Relaxed crystal structures

Cr2GaC (P63/mmc), no spin, relaxed in r2SCAN:
{"group": "P6_3/mmc", "cell": {"a": 2.845, "c": 12.418}, "sites": [["Cr", "4f", "1/3", "2/3", 0.5851], ["Ga", "2c", "1/3", "2/3", 0.25], ["C", "2a", 0, 0, 0]]}

Cr2GaC (P63/mmc), relaxed in PBEsol:
{"group": "P6_3/mmc", "cell": {"a": 2.833, "c": 12.38}, "sites": [["Cr", "4f", "1/3", "2/3", 0.585], ["Ga", "2c", "1/3", "2/3", 0.25], ["C", "2a", 0, 0, 0]]}

W2GaC (P63/mmc), relaxed in r2SCAN:
{"group": "P6_3/mmc", "cell": {"a": 3.058, "c": 13.074}, "sites": [["W", "4f", "1/3", "2/3", 0.5896], ["Ga", "2c", "1/3", "2/3", 0.25], ["C", "2a", 0, 0, 0]]}

W2AlC (P63/mmc), relaxed in r2SCAN:
{"group": "P6_3/mmc", "cell": {"a": 2.972, "c": 13.737}, "sites": [["W", "4f", "1/3", "2/3", 0.5914], ["Al", "2c", "1/3", "2/3", 0.25], ["C", "2a", 0, 0, 0]]}
